Relaxed surfaces of SiMgF6 (R-3)

Miller indices refer to the conventional cell with roughly a = 4.9 Å, c = 12.7 Å. A slab's termination, or an adsorbate's site, needn't be the most stable one. Unless it was free, the lattice is the bulk crystal's, which may come from another functional.

A (01-12) slab (18 F, 3 Mg and 3 Si atoms), relaxed in r2SCAN:
24
Lattice="4.9455 0 0 0 5.1101 0 0 0 24.6779" pbc="T T F"
F 4.551 0.252 7.139
F 1.019 1.696 8.43
F 1.387 4.427 8.446
Si 0.03 0.325 8.692
Mg 2.477 2.89 8.9
F 3.651 1.352 9.054
F 4.027 4.054 9.066
F 0.443 0.4 10.363
F 1.956 2.961 10.745
F 3.804 2.066 11.969
F 3.386 4.419 11.986
Mg 0 0.486 12.339
Si 2.473 3.041 12.339
F 1.559 1.663 12.692
F 1.141 4.016 12.709
F 2.989 3.121 13.933
F 4.503 0.571 14.315
F 0.919 2.028 15.611
F 1.294 4.729 15.623
Mg 2.469 3.192 15.778
Si 4.915 0.647 15.986
F 3.559 1.655 16.232
F 3.927 4.386 16.248
F 0.395 0.719 17.539
